Relaxed structures: Pm-3m BaSnO3(100) on R-3m Ba3V2O8(0001)

5 cells of BaSnO3(100) on 3 of Ba3V2O8(0001), with [011] along [1-210]; the film is strained by +2.5% and −1.4% in the plane and −0.1% along its normal. The learned potential PET-MAD placed the film on the substrate, for up to three pairs of terminations. DFT then relaxed up to 6 Å on each side of the interface, with the rest of the substrate held and the rest of the film rigid, and the same atoms of each slab alone.

The strained slab of Pm-3m BaSnO3(100) alone (25 Ba, 75 O and 25 Sn atoms), relaxed in r2SCAN+rVV10:
125
Lattice="5.7508 0 0 -2.8754 14.9409 0 0 0 32" pbc="T T F"
Sn 3.598 0.372 6.784
O 2.16 1.866 6.775
O 5.035 1.865 6.775
Sn 0.722 3.36 6.784
O -0.716 4.854 6.775
O 2.16 4.854 6.775
Sn 3.598 6.348 6.784
O -0.715 7.842 6.775
O 2.16 7.842 6.775
Sn 0.722 9.336 6.784
O -0.715 10.83 6.775
O 2.16 10.83 6.775
Sn -2.153 12.324 6.784
O -0.715 13.818 6.775
O 2.16 13.818 6.775
Ba 0.722 0.372 8.754
O 3.598 0.372 8.798
O 0.722 3.36 8.798
Ba 3.598 3.361 8.754
Ba 0.722 6.349 8.754
O 3.598 6.348 8.798
O 0.722 9.336 8.798
Ba 3.598 9.337 8.754
O -2.153 12.325 8.798
Ba 0.722 12.325 8.754
O 2.159 1.867 10.848
O 5.035 1.866 10.848
O -0.716 4.855 10.848
O 2.16 4.855 10.848
O -0.716 7.843 10.848
O 2.159 7.843 10.848
O -0.716 10.831 10.848
O 2.16 10.831 10.848
O -0.716 13.819 10.848
O 2.159 13.819 10.848
Sn 3.597 0.373 10.855
Sn 0.722 3.361 10.855
Sn 3.597 6.349 10.855
Sn 0.722 9.337 10.855
Sn -2.154 12.325 10.855
Ba 0.721 0.373 12.903
O 3.597 0.373 12.903
O 0.721 3.362 12.903
Ba 3.597 3.362 12.903
Ba 0.722 6.35 12.903
O 3.597 6.35 12.903
O 0.721 9.338 12.903
Ba 3.597 9.338 12.903
O -2.154 12.326 12.903
Ba 0.721 12.326 12.903
Sn 3.597 0.373 14.962
O 2.159 1.868 14.962
O 5.035 1.868 14.962
Sn 0.721 3.362 14.962
O -0.716 4.856 14.962
O 2.159 4.856 14.962
Sn 3.597 6.35 14.962
O -0.716 7.844 14.962
O 2.159 7.844 14.962
Sn 0.721 9.338 14.962
O -0.716 10.832 14.962
O 2.159 10.832 14.962
Sn -2.154 12.326 14.962
O -0.716 13.82 14.962
O 2.159 13.82 14.962
Ba 0.721 0.373 17.022
O 3.597 0.373 17.022
O 0.721 3.362 17.022
Ba 3.597 3.362 17.022
Ba 0.722 6.35 17.022
O 3.597 6.35 17.022
O 0.721 9.338 17.022
Ba 3.597 9.338 17.022
O -2.154 12.326 17.022
Ba 0.721 12.326 17.022
Sn 3.597 0.373 19.081
O 2.159 1.868 19.081
O 5.035 1.868 19.081
Sn 0.721 3.362 19.081
O -0.716 4.856 19.081
O 2.159 4.856 19.081
Sn 3.597 6.35 19.081
O -0.716 7.844 19.081
O 2.159 7.844 19.081
Sn 0.721 9.338 19.081
O -0.716 10.832 19.081
O 2.159 10.832 19.081
Sn -2.154 12.326 19.081
O -0.716 13.82 19.081
O 2.159 13.82 19.081
Ba 0.72 0.371 21.108
O 3.596 0.373 21.139
O 0.721 3.361 21.139
Ba 3.596 3.359 21.108
Ba 0.72 6.347 21.108
O 3.596 6.349 21.139
O 0.721 9.337 21.139
Ba 3.596 9.336 21.108
O -2.154 12.325 21.139
Ba 0.72 12.324 21.108
Sn 3.597 0.37 23.203
O 2.16 1.864 23.18
O 5.035 1.865 23.181
Sn 0.722 3.358 23.203
O -0.715 4.852 23.18
O 2.159 4.853 23.181
Sn 3.597 6.347 23.203
O -0.716 7.841 23.181
O 2.16 7.841 23.18
Sn 0.721 9.335 23.203
O -0.715 10.829 23.18
O 2.159 10.829 23.181
Sn -2.154 12.323 23.203
O -0.716 13.818 23.181
O 2.16 13.817 23.18
Ba 0.725 0.374 25.103
Ba 3.6 3.362 25.103
Ba 0.725 6.351 25.103
Ba 3.6 9.339 25.103
Ba 0.725 12.327 25.103
O 3.599 0.37 25.237
O 0.723 3.358 25.237
O 3.599 6.346 25.237
O 0.723 9.334 25.237
O -2.152 12.322 25.237

The interface (52 Ba, 147 O, 25 Sn and 18 V atoms), relaxed in r2SCAN+rVV10:
242
Lattice="5.7508 0 0 -2.8754 14.9409 0 0 0 53.76" pbc="T T F"
Ba 2.881 4.979 6.71
Ba 0.006 9.959 6.71
Ba -2.87 14.939 6.71
O 2.853 0.064 7.158
O 4.268 2.442 7.168
O 1.503 2.477 7.172
O -0.022 5.044 7.158
O 1.392 7.423 7.168
O -1.373 7.457 7.172
O 2.853 10.025 7.158
O -1.483 12.403 7.168
O 1.503 12.437 7.172
V 2.876 1.658 7.759
V 0.001 6.638 7.759
V 2.876 11.618 7.759
Ba 0.001 3.327 9.249
O 2.874 4.974 9.176
Ba 2.877 8.307 9.249
O -0.001 9.954 9.176
Ba 0.001 13.287 9.249
O 2.874 14.935 9.176
O 2.877 1.642 9.471
O 0.001 6.622 9.471
O 2.877 11.602 9.471
V 0 0 10.886
V 2.875 4.98 10.886
V 0 9.961 10.886
O 0 1.615 11.453
O 1.476 4.173 11.453
O 4.274 4.173 11.453
O 2.875 6.596 11.453
O -1.399 9.153 11.453
O 1.399 9.153 11.453
O 0 11.576 11.453
O -1.476 14.133 11.453
O 1.476 14.133 11.453
Ba 2.875 1.66 12.027
Ba 0 6.64 12.027
Ba 2.875 11.621 12.027
Ba 0 3.32 13.659
Ba 2.875 8.3 13.659
Ba 0 13.281 13.659
O 1.399 0.808 14.233
O 4.352 0.808 14.233
O 2.875 3.365 14.233
O 1.476 5.788 14.233
O 4.274 5.788 14.233
O 0 8.345 14.233
O -1.399 10.768 14.233
O 1.399 10.768 14.233
O 2.875 13.325 14.233
V 0 0 14.817
V 2.875 4.98 14.817
V 0 9.961 14.817
O 0 3.32 16.262
O 2.875 8.3 16.262
O 0 13.281 16.262
Ba 2.875 1.66 16.391
Ba 0 6.64 16.391
Ba 2.875 11.621 16.391
O 0 0 16.52
O 2.875 4.98 16.52
O 0 9.961 16.52
V 0 3.32 17.965
V 2.875 8.3 17.965
V 0 13.281 17.965
O 1.399 2.512 18.548
O 4.352 2.512 18.548
O 0 4.936 18.548
O 1.476 7.493 18.548
O 4.275 7.493 18.548
O 2.875 9.916 18.548
O -1.399 12.473 18.548
O 1.399 12.473 18.548
O 0 14.896 18.548
Ba 0 0 19.123
Ba 2.875 4.98 19.123
Ba 0 9.961 19.123
Ba 2.875 1.66 20.754
Ba 0 6.64 20.754
Ba 2.875 11.621 20.754
O 0 1.705 21.329
O 1.399 4.128 21.329
O 4.352 4.128 21.329
O 2.875 6.685 21.329
O -1.476 9.108 21.329
O 1.476 9.108 21.329
O 0 11.665 21.329
O -1.399 14.089 21.329
O 1.399 14.089 21.329
V 0.003 3.318 21.899
V 2.878 8.303 21.894
V -0.005 13.286 21.894
O 2.876 1.767 23.364
O -0.005 6.693 23.392
O 2.97 11.802 23.411
Ba 3.054 4.885 23.522
Ba -0.09 9.902 23.509
Ba 2.743 14.849 23.522
O -0.073 3.351 23.601
O 2.954 8.385 23.586
O 0.031 13.372 23.588
V 2.772 1.637 25.061
V 0.264 6.623 25.081
V 2.729 11.654 25.103
O 1.758 5.964 25.482
O 1.254 10.943 25.452
O 1.326 0.897 25.604
O 4.078 0.732 25.683
O 0.244 8.206 25.731
O 2.833 3.186 25.777
O -1.03 5.743 25.836
O -1.698 10.781 25.817
O 2.725 13.218 25.811
Ba -0.165 3.156 26.142
Ba 3.303 8.194 26.077
Ba -0.264 13.283 26.096
O -1.073 14.036 28.533
O 4.684 2.307 28.552
O 1.504 5.072 28.613
O -1.464 8.166 28.576
O 1.555 11.144 28.61
Ba 1.928 14.219 28.569
Ba 1.877 2.171 28.691
Ba 4.363 5.266 28.678
Ba -1.329 11.059 28.692
Ba 1.328 8.18 28.77
O 0.314 0.709 30.531
O 3.187 0.667 30.535
Sn 4.59 2.194 30.603
O 3.085 3.659 30.626
Sn 1.569 5.146 30.62
O 0.077 6.66 30.607
O 2.951 6.678 30.629
Sn -1.373 8.156 30.641
O 0.104 9.63 30.628
Sn 1.594 11.172 30.613
O 3.078 12.672 30.593
Sn -1.157 14.118 30.587
O 2.983 9.648 30.672
O 0.203 3.663 30.801
O 0.182 12.619 30.754
O 4.5 2.11 32.675
Ba 1.651 2.164 32.701
O 1.626 5.203 32.683
Ba 4.477 5.16 32.703
O -1.291 8.14 32.69
Ba 1.578 8.156 32.714
O 1.626 11.133 32.68
Ba -1.267 11.153 32.699
Ba 1.652 14.137 32.682
O -1.244 14.186 32.667
O 0.18 0.683 34.732
O 3.056 0.683 34.732
Sn 4.494 2.177 34.732
O 0.18 3.671 34.732
O 3.056 3.671 34.732
Sn 1.618 5.166 34.732
O 0.18 6.66 34.732
O 3.056 6.66 34.732
Sn -1.257 8.154 34.732
O 0.18 9.648 34.732
O 3.056 9.648 34.732
Sn 1.618 11.142 34.732
O 0.18 12.636 34.732
O 3.056 12.636 34.732
Sn -1.257 14.13 34.732
Ba 1.618 2.177 36.792
O 4.494 2.177 36.792
O 1.618 5.166 36.792
Ba 4.493 5.166 36.792
O -1.257 8.154 36.792
Ba 1.618 8.154 36.792
Ba -1.257 11.142 36.792
O 1.618 11.142 36.792
O -1.257 14.13 36.792
Ba 1.618 14.13 36.792
O 0.18 0.683 38.851
O 3.056 0.683 38.851
Sn 4.494 2.177 38.851
O 0.18 3.671 38.851
O 3.056 3.671 38.851
Sn 1.618 5.166 38.851
O 0.18 6.66 38.851
O 3.056 6.66 38.851
Sn -1.257 8.154 38.851
O 0.18 9.648 38.851
O 3.056 9.648 38.851
Sn 1.618 11.142 38.851
O 0.18 12.636 38.851
O 3.056 12.636 38.851
Sn -1.257 14.13 38.851
Ba 1.618 2.177 40.911
O 4.494 2.177 40.911
O 1.618 5.166 40.911
Ba 4.493 5.166 40.911
O -1.257 8.154 40.911
Ba 1.618 8.154 40.911
Ba -1.257 11.142 40.911
O 1.618 11.142 40.911
O -1.257 14.13 40.911
Ba 1.618 14.13 40.911
O 0.181 0.681 42.964
O 3.057 0.681 42.963
Sn 4.496 2.175 42.959
O 0.182 3.669 42.963
O 3.056 3.669 42.964
Sn 1.62 5.163 42.959
O 0.181 6.657 42.964
O 3.057 6.657 42.963
Sn -1.255 8.151 42.959
O 0.182 9.646 42.963
O 3.056 9.645 42.964
Sn 1.62 11.14 42.959
O 0.181 12.633 42.964
O 3.057 12.634 42.963
Sn -1.255 14.128 42.959
O 4.495 2.175 45.015
O 1.62 5.163 45.015
O -1.256 8.151 45.015
O 1.62 11.139 45.015
O -1.256 14.127 45.015
Ba 1.619 2.174 45.068
Ba 4.494 5.162 45.068
Ba 1.619 8.15 45.068
Ba -1.256 11.139 45.068
Ba 1.619 14.127 45.068
O 0.181 0.678 47.045
O 3.058 0.678 47.047
Sn 4.495 2.173 47.035
O 0.183 3.666 47.047
O 3.056 3.667 47.045
Sn 1.62 5.162 47.035
O 0.181 6.655 47.045
O 3.058 6.654 47.047
Sn -1.256 8.15 47.035
O 0.183 9.642 47.047
O 3.056 9.643 47.045
Sn 1.62 11.138 47.035
O 0.181 12.631 47.045
O 3.058 12.631 47.047
Sn -1.256 14.126 47.035

The strained slab of Pm-3m BaSnO3(100) alone (25 Ba, 75 O and 25 Sn atoms), relaxed in r2SCAN+rVV10:
125
Lattice="5.7508 0 0 -2.8754 14.9409 0 0 0 32" pbc="T T F"
O 4.5 2.169 6.767
O 1.627 5.157 6.767
O -1.252 8.147 6.767
O 1.627 11.132 6.767
O -1.25 14.123 6.767
Ba 1.625 2.172 6.906
Ba 4.5 5.16 6.906
Ba 1.626 8.15 6.906
Ba -1.252 11.136 6.906
Ba 1.625 14.126 6.906
O 0.188 0.677 8.827
O 3.064 0.675 8.827
Sn 4.5 2.171 8.797
O 0.187 3.665 8.826
O 3.062 3.664 8.828
Sn 1.625 5.159 8.797
O 0.187 6.652 8.826
O 3.063 6.653 8.827
Sn -1.25 8.147 8.797
O 0.188 9.64 8.827
O 3.063 9.642 8.828
Sn 1.625 11.135 8.797
O 0.186 12.628 8.826
O 3.062 12.63 8.827
Sn -1.25 14.123 8.797
Ba 1.625 2.172 10.89
O 4.501 2.171 10.869
O 1.624 5.159 10.869
Ba 4.5 5.16 10.891
O -1.25 8.147 10.869
Ba 1.625 8.148 10.891
Ba -1.25 11.136 10.89
O 1.624 11.136 10.869
O -1.25 14.123 10.869
Ba 1.625 14.125 10.891
O 0.187 0.678 12.921
O 3.062 0.678 12.921
Sn 4.5 2.172 12.921
O 0.187 3.666 12.921
O 3.062 3.666 12.921
Sn 1.625 5.16 12.921
O 0.187 6.654 12.921
O 3.062 6.654 12.921
Sn -1.251 8.148 12.921
O 0.187 9.642 12.921
O 3.062 9.642 12.921
Sn 1.625 11.136 12.921
O 0.187 12.63 12.921
O 3.063 12.63 12.921
Sn -1.251 14.124 12.921
Ba 1.625 2.172 14.98
O 4.5 2.172 14.98
O 1.625 5.16 14.98
Ba 4.5 5.16 14.98
O -1.251 8.148 14.98
Ba 1.625 8.148 14.98
Ba -1.251 11.136 14.98
O 1.625 11.136 14.98
O -1.251 14.124 14.98
Ba 1.625 14.124 14.98
O 0.187 0.678 17.04
O 3.062 0.678 17.04
Sn 4.5 2.172 17.04
O 0.187 3.666 17.04
O 3.062 3.666 17.04
Sn 1.625 5.16 17.04
O 0.187 6.654 17.04
O 3.062 6.654 17.04
Sn -1.251 8.148 17.04
O 0.187 9.642 17.04
O 3.062 9.642 17.04
Sn 1.625 11.136 17.04
O 0.187 12.63 17.04
O 3.063 12.63 17.04
Sn -1.251 14.124 17.04
Ba 1.625 2.172 19.1
O 4.5 2.172 19.1
O 1.625 5.16 19.1
Ba 4.5 5.16 19.1
O -1.251 8.148 19.1
Ba 1.625 8.148 19.1
Ba -1.251 11.136 19.1
O 1.625 11.136 19.1
O -1.251 14.124 19.1
Ba 1.625 14.124 19.1
Sn 4.502 2.169 21.148
Sn 1.627 5.157 21.148
Sn -1.248 8.146 21.148
Sn 1.627 11.134 21.148
Sn -1.248 14.122 21.148
O 0.188 0.675 21.153
O 3.064 0.675 21.152
O 0.189 3.663 21.152
O 3.063 3.663 21.153
O 0.188 6.651 21.153
O 3.064 6.652 21.152
O 0.189 9.64 21.152
O 3.063 9.639 21.153
O 0.188 12.628 21.153
O 3.064 12.628 21.152
O 4.502 2.169 23.203
O 1.626 5.157 23.203
O -1.249 8.146 23.203
O 1.626 11.134 23.203
O -1.249 14.122 23.203
Ba 1.626 2.168 23.257
Ba 4.501 5.157 23.257
Ba 1.626 8.145 23.257
Ba -1.25 11.133 23.257
Ba 1.626 14.121 23.257
O 0.188 0.673 25.234
O 3.065 0.672 25.236
Sn 4.502 2.168 25.224
O 0.189 3.66 25.236
O 3.063 3.661 25.234
Sn 1.626 5.156 25.224
O 0.187 6.649 25.234
O 3.065 6.649 25.236
Sn -1.249 8.144 25.224
O 0.189 9.637 25.236
O 3.063 9.637 25.234
Sn 1.626 11.132 25.224
O 0.187 12.626 25.234
O 3.065 12.625 25.236
Sn -1.249 14.121 25.224
